Relaxed surfaces of ZrSc3H4S2 (P3m1)

Miller indices refer to the conventional cell with roughly a = 3.5 Å, c = 11.7 Å. A slab's termination, or an adsorbate's site, needn't be the most stable one. Unless it was free, the lattice is the bulk crystal's, which may come from another functional.

A (01-12) slab (16 H, 8 S, 12 Sc and 4 Zr atoms), relaxed in PBEsol with the first 20 atoms held:
40
Lattice="3.4766 0 0 0 13.0426 0 0 0 24.5552" pbc="T T F"
H 1.738 3.649 10.172
H 0 10.173 10.171
Sc 0 4.698 10.757
Sc 1.738 11.163 10.786
S 1.738 6.535 10.933
S 0 13.016 10.954
Zr 1.738 1.844 11.111
Sc 0 8.389 11.099
H 0 2.886 11.7
H 1.738 9.382 11.714
H 0 5.039 12.842
H 1.738 11.563 12.841
Sc 1.738 6.088 13.428
Sc 0 12.553 13.457
S 1.738 1.363 13.625
S 0 7.925 13.603
Zr 0 3.234 13.782
Sc 1.738 9.779 13.77
H 1.738 4.276 14.371
H 0 10.772 14.385
H 0 2.235 7.533
H 1.738 8.748 7.52
S 0 5.129 8.073
S 1.738 11.634 8.057
Sc 1.738 3.281 8.183
Sc 0 9.805 8.217
Zr 0 0.45 8.531
Sc 1.738 6.958 8.516
H 1.738 1.472 9.02
H 0 7.975 9.021
H 1.738 6.508 15.509
H 0 13.012 15.529
Sc 1.738 1.002 16.027
Sc 0 7.531 16.051
Zr 1.738 4.668 16.274
Sc 0 11.194 16.339
S 0 2.813 16.495
S 1.738 9.351 16.463
H 0 5.692 16.964
H 1.738 12.248 17.032

A (01-13) slab (20 H, 10 S, 15 Sc and 5 Zr atoms), relaxed in PBEsol with the first 19 atoms held:
50
Lattice="3.4766 0 0 -1.7383 14.6777 0 0 0 27.3226" pbc="T T F"
Sc 0 4.586 11.446
H 1.738 9.366 11.534
H 1.738 11.716 12.246
Zr 1.738 1.844 12.314
S 1.738 14.654 12.499
H 0 2.976 12.703
Sc 0 12.802 12.672
H 0 5.301 13.434
Sc 1.738 10.131 13.484
S 0 8.277 13.658
Sc 1.738 6.439 13.819
H 0 11.219 13.908
H 0 13.568 14.62
Zr 0 3.697 14.687
S 1.738 1.829 14.872
Sc 1.738 14.655 15.045
H 1.738 4.829 15.076
H 1.738 7.154 15.808
Sc 0 11.984 15.857
H 1.738 7.947 7.547
Sc 0 9.047 8.118
H 0 1.58 8.727
S 0 4.511 8.731
Sc 1.738 6.377 8.866
Sc 1.738 2.729 9.178
H 0 7.434 9.213
H 0 9.87 9.928
S 0 12.794 9.913
Zr 0.001 0.011 10.034
H 1.739 1.105 10.33
Sc 1.738 10.97 10.271
H 1.738 3.462 11.062
Sc 0 8.278 11.151
S 1.738 6.409 11.322
S 1.738 10.16 16.007
Sc 0 8.32 16.151
H 1.738 13.07 16.273
H 0 0.776 16.986
Zr 1.739 5.528 17.072
Sc 1.738 1.859 17.312
S 0 3.689 17.375
H 0 6.697 17.37
H 0 9.153 18.114
Sc 1.739 13.838 18.123
Sc 1.738 10.211 18.486
H 1.738 0.298 18.614
S 0 12.061 18.583
Zr 0.001 7.496 19.192
S 1.739 5.762 19.647
H 1.739 8.626 19.739

A (01-11) slab (16 H, 8 S, 12 Sc and 4 Zr atoms), relaxed in PBEsol with the first 15 atoms held:
40
Lattice="3.4766 0 0 -1.7383 11.9546 0 0 0 26.584" pbc="T T F"
Sc 1.738 5.378 11.278
H 1.738 3.402 11.792
S 0 7.129 11.859
H 1.738 10.846 11.929
Sc 1.738 8.9 12.435
Sc 0 11.674 12.751
S 0 1.487 13.328
H 0 9.73 13.256
H 1.738 5.245 13.387
Zr 1.738 3.276 13.899
Sc 0 6.136 14.192
H 0 4.16 14.706
S 1.738 7.888 14.773
H 0 11.604 14.843
Sc 0 9.658 15.349
S 0 0.142 7.374
H 1.738 3.717 7.632
Zr 1.738 1.762 8.207
Sc 0 4.572 8.481
S 1.738 6.392 8.766
H 0 2.648 8.916
H 0 9.988 8.994
Sc 0 8.072 9.596
Sc 1.738 10.939 9.662
H 1.738 8.982 10.28
S 1.738 0.693 10.428
H 0 4.476 10.506
Zr 0 2.485 11.036
Sc 0 0.544 15.626
H 1.738 10.515 16.132
S 1.738 2.328 16.255
H 0 6.066 16.346
Zr 0 4.105 16.769
Sc 1.738 6.95 17.056
H 1.738 4.97 17.633
H 0 0.447 17.726
S 0 8.631 17.867
Sc 1.738 10.463 18.148
Sc 1.738 1.227 18.42
H 0 11.274 19.089

A (01-14) slab (20 H, 10 S, 15 Sc and 5 Zr atoms), relaxed in PBEsol with the first 24 atoms held:
50
Lattice="3.4766 0 0 0 16.7 0 0 0 27.3475" pbc="T T F"
S 1.738 6.189 11.471
S 1.738 14.508 11.504
H 1.738 3.212 11.673
H 1.738 11.563 11.672
Sc 0 4.393 11.893
Sc 0 12.699 11.938
Zr 1.738 1.802 13.141
Sc 1.738 10.171 13.121
H 0 2.978 13.366
H 0 11.308 13.387
S 0 8.36 13.557
S 0 16.679 13.59
H 0 5.383 13.759
H 0 13.735 13.757
Sc 1.738 6.564 13.979
Sc 1.738 14.87 14.024
Zr 0 3.973 15.227
Sc 0 12.342 15.207
H 1.738 5.149 15.451
H 1.738 13.479 15.472
S 1.738 10.532 15.643
S 1.738 2.15 15.676
H 1.738 7.554 15.845
H 1.738 15.906 15.843
H 1.738 7.24 7.545
Sc 0 8.425 7.984
Sc 1.738 5.831 9.047
S 0 3.957 9.199
H 0 6.925 9.242
H 0 1.045 9.637
H 0 9.416 9.688
Sc 1.738 2.255 9.896
Sc 1.738 10.472 9.862
Sc 0 8.003 11.077
Zr 0 16.388 11.171
H 1.738 0.803 11.252
H 1.738 9.136 11.338
Sc 0 0.344 15.978
Sc 0 8.727 16.035
Sc 1.738 14.487 17.202
Zr 1.738 6.13 17.324
H 0 7.339 17.504
H 0 15.697 17.508
S 0 4.362 17.733
H 0 9.847 17.868
S 0 12.796 17.903
Sc 1.738 10.942 18.084
Zr 0 8.377 19.189
H 1.738 9.581 19.582
S 1.738 6.715 19.838
